Relaxed surfaces of TmRh6As4 (P-6m2)

Miller indices refer to the conventional cell with roughly a = 7.3 Å, c = 3.8 Å. A slab's termination, or an adsorbate's site, needn't be the most stable one. Unless it was free, the lattice is the bulk crystal's, which may come from another functional.

A (20-21) slab (12 As, 18 Rh and 3 Tm atoms), relaxed in RPBE with the first 16 atoms held:
33
Lattice="7.298 0 0 3.649 9.9323 0 0 0 21.6148" pbc="T T F"
As 7.298 2.657 6.44
Rh 7.298 0.15 6.787
Rh 5.872 4.709 7.025
Rh 8.723 4.709 7.025
Rh 7.298 7.25 7.02
Tm 3.649 6.927 7.358
As 5.798 9.229 7.391
As 8.798 9.229 7.391
Rh 2.173 1.868 7.503
Rh 5.125 1.868 7.503
As 3.649 3.92 7.574
As 7.298 5.636 8.838
Rh 7.298 3.053 8.96
Rh 3.649 0.268 9.325
Rh 5.793 7.667 9.386
Rh 8.803 7.667 9.386
Tm 3.649 9.907 9.643
Rh 2.209 4.837 9.786
Rh 5.089 4.837 9.786
As 2.131 2.248 9.942
As 5.166 2.248 9.942
As 3.649 6.858 10.312
Rh 7.298 6.022 11.336
As 7.298 8.654 11.371
Rh 3.649 3.308 11.656
Rh 2.044 0.654 11.764
Rh 5.254 0.654 11.764
Tm 7.298 2.934 11.909
Rh 5.077 7.722 12.109
Rh 9.519 7.722 12.109
As 2.061 5.205 12.375
As 5.237 5.205 12.375
As 3.649 9.745 12.78

A (20-21) slab with H added as an adsorbate (12 As, 1 H, 18 Rh and 3 Tm atoms), relaxed in RPBE with the first 17 atoms held:
34
Lattice="7.298 0 0 3.649 9.9323 0 0 0 21.6148" pbc="T T F"
As 3.649 9.754 6.327
As 2.076 5.212 6.75
As 5.222 5.212 6.75
Rh 5.075 7.732 7.005
Rh 9.521 7.732 7.005
Tm 7.298 2.972 7.173
Rh 2.044 0.665 7.339
Rh 5.254 0.665 7.339
Rh 3.649 3.284 7.473
As 7.298 8.666 7.738
Rh 7.298 6.036 7.769
As 3.649 6.932 8.838
As 2.072 2.239 9.168
As 5.226 2.239 9.168
Rh 2.19 4.832 9.302
Rh 5.108 4.832 9.302
Tm 0 0 9.464
Rh 3.652 0.251 9.721
Rh 5.816 7.716 9.751
Rh 8.765 7.661 9.788
Rh 7.289 3.085 10.113
As 7.289 5.648 10.319
As 3.641 3.914 11.533
Rh 2.153 1.845 11.595
Rh 5.104 1.867 11.597
As 8.775 9.206 11.734
As 5.785 9.257 11.734
Tm 3.756 6.922 11.772
Rh 8.734 4.697 12.089
Rh 5.868 4.682 12.151
Rh 7.214 7.252 12.162
Rh 7.269 0.131 12.334
As 7.293 2.623 12.629
H 5.907 6.239 13.008

A (20-21) slab with H added as an adsorbate (12 As, 1 H, 18 Rh and 3 Tm atoms), relaxed in RPBE with the first 17 atoms held:
34
Lattice="7.298 0 0 3.649 9.9323 0 0 0 21.6148" pbc="T T F"
As 3.649 9.754 6.327
As 2.076 5.212 6.75
As 5.222 5.212 6.75
Rh 5.075 7.732 7.005
Rh 9.521 7.732 7.005
Tm 7.298 2.972 7.173
Rh 2.044 0.665 7.339
Rh 5.254 0.665 7.339
Rh 3.649 3.284 7.473
As 7.298 8.666 7.738
Rh 7.298 6.036 7.769
As 3.649 6.932 8.838
As 2.072 2.239 9.168
As 5.226 2.239 9.168
Rh 2.19 4.832 9.302
Rh 5.108 4.832 9.302
Tm 0 0 9.464
Rh 3.649 0.261 9.722
Rh 5.827 7.698 9.756
Rh 8.769 7.698 9.756
Rh 7.298 3.082 10.105
As 7.298 5.638 10.295
Rh 2.176 1.849 11.603
Rh 5.122 1.849 11.603
As 3.649 3.922 11.581
As 5.805 9.216 11.732
As 8.791 9.216 11.732
Tm 3.649 6.917 11.751
Rh 7.298 7.215 12.145
Rh 5.887 4.692 12.156
Rh 8.709 4.692 12.156
Rh 7.298 0.102 12.341
As 7.298 2.58 12.603
H 7.298 5.678 13.126

A (20-21) slab with CH3 added as an adsorbate (12 As, 1 C, 3 H, 18 Rh and 3 Tm atoms), relaxed in RPBE with the first 17 atoms held:
37
Lattice="7.298 0 0 3.649 9.9323 0 0 0 21.6148" pbc="T T F"
As 3.649 9.754 6.327
As 2.076 5.212 6.75
As 5.222 5.212 6.75
Rh 5.075 7.732 7.005
Rh 9.521 7.732 7.005
Tm 7.298 2.972 7.173
Rh 2.044 0.665 7.339
Rh 5.254 0.665 7.339
Rh 3.649 3.284 7.473
As 7.298 8.666 7.738
Rh 7.298 6.036 7.769
As 3.649 6.932 8.838
As 2.072 2.239 9.168
As 5.226 2.239 9.168
Rh 2.19 4.832 9.302
Rh 5.108 4.832 9.302
Tm 0 0 9.464
Rh 3.664 0.253 9.719
Rh 5.824 7.712 9.74
Rh 8.761 7.66 9.815
Rh 7.29 3.102 10.122
As 7.306 5.643 10.307
As 3.674 3.913 11.517
Rh 2.183 1.857 11.594
Rh 5.136 1.855 11.6
As 5.812 9.276 11.692
Tm 3.819 6.895 11.785
As 8.811 9.189 11.757
Rh 8.764 4.69 12.087
Rh 5.888 4.74 12.174
Rh 7.221 7.253 12.172
Rh 7.304 0.128 12.339
As 7.326 2.625 12.623
C 5.724 6.247 13.763
H 4.811 6.845 14.014
H 6.573 6.979 14.023
H 5.816 5.515 14.581

A (20-21) slab with CH3 added as an adsorbate (12 As, 1 C, 3 H, 18 Rh and 3 Tm atoms), relaxed in RPBE with the first 17 atoms held:
37
Lattice="7.298 0 0 3.649 9.9323 0 0 0 21.6148" pbc="T T F"
As 3.649 9.754 6.327
As 2.076 5.212 6.75
As 5.222 5.212 6.75
Rh 5.075 7.732 7.005
Rh 9.521 7.732 7.005
Tm 7.298 2.972 7.173
Rh 2.044 0.665 7.339
Rh 5.254 0.665 7.339
Rh 3.649 3.284 7.473
As 7.298 8.666 7.738
Rh 7.298 6.036 7.769
As 3.649 6.932 8.838
As 2.072 2.239 9.168
As 5.226 2.239 9.168
Rh 2.19 4.832 9.302
Rh 5.108 4.832 9.302
Tm 0 0 9.464
Rh 3.653 0.251 9.717
Rh 5.82 7.688 9.759
Rh 8.773 7.692 9.768
Rh 7.309 3.116 10.125
As 7.304 5.654 10.313
As 3.652 3.899 11.467
Rh 2.162 1.852 11.581
Rh 5.121 1.855 11.594
As 5.769 9.229 11.723
As 8.775 9.249 11.724
Tm 3.567 6.879 11.831
Rh 5.86 4.701 12.078
Rh 7.232 7.278 12.122
Rh 8.759 4.749 12.185
Rh 7.283 0.145 12.34
As 7.292 2.643 12.629
C 2.268 5.889 13.873
H 3.379 5.868 14.013
H 9.214 6.916 14.088
H 9.192 5.263 14.696

A (20-21) slab with CH3 added as an adsorbate (12 As, 1 C, 3 H, 18 Rh and 3 Tm atoms), relaxed in RPBE with the first 17 atoms held:
37
Lattice="7.298 0 0 3.649 9.9323 0 0 0 21.6148" pbc="T T F"
As 3.649 9.754 6.327
As 2.076 5.212 6.75
As 5.222 5.212 6.75
Rh 5.075 7.732 7.005
Rh 9.521 7.732 7.005
Tm 7.298 2.972 7.173
Rh 2.044 0.665 7.339
Rh 5.254 0.665 7.339
Rh 3.649 3.284 7.473
As 7.298 8.666 7.738
Rh 7.298 6.036 7.769
As 3.649 6.932 8.838
As 2.072 2.239 9.168
As 5.226 2.239 9.168
Rh 2.19 4.832 9.302
Rh 5.108 4.832 9.302
Tm 0 0 9.464
Rh 3.649 0.232 9.733
Rh 5.832 7.685 9.76
Rh 8.763 7.685 9.76
Rh 7.298 3.105 10.106
As 7.297 5.685 10.37
As 3.648 3.897 11.516
Rh 2.164 1.839 11.583
Rh 5.134 1.839 11.582
Tm 3.65 6.913 11.73
As 5.808 9.219 11.738
As 8.789 9.219 11.736
Rh 5.863 4.659 12.098
Rh 8.731 4.659 12.098
Rh 7.298 7.299 12.239
Rh 7.298 0.117 12.33
As 7.297 2.609 12.632
C 7.311 7.137 14.356
H 8.165 6.534 14.697
H 6.386 6.66 14.709
H 7.386 8.151 14.772
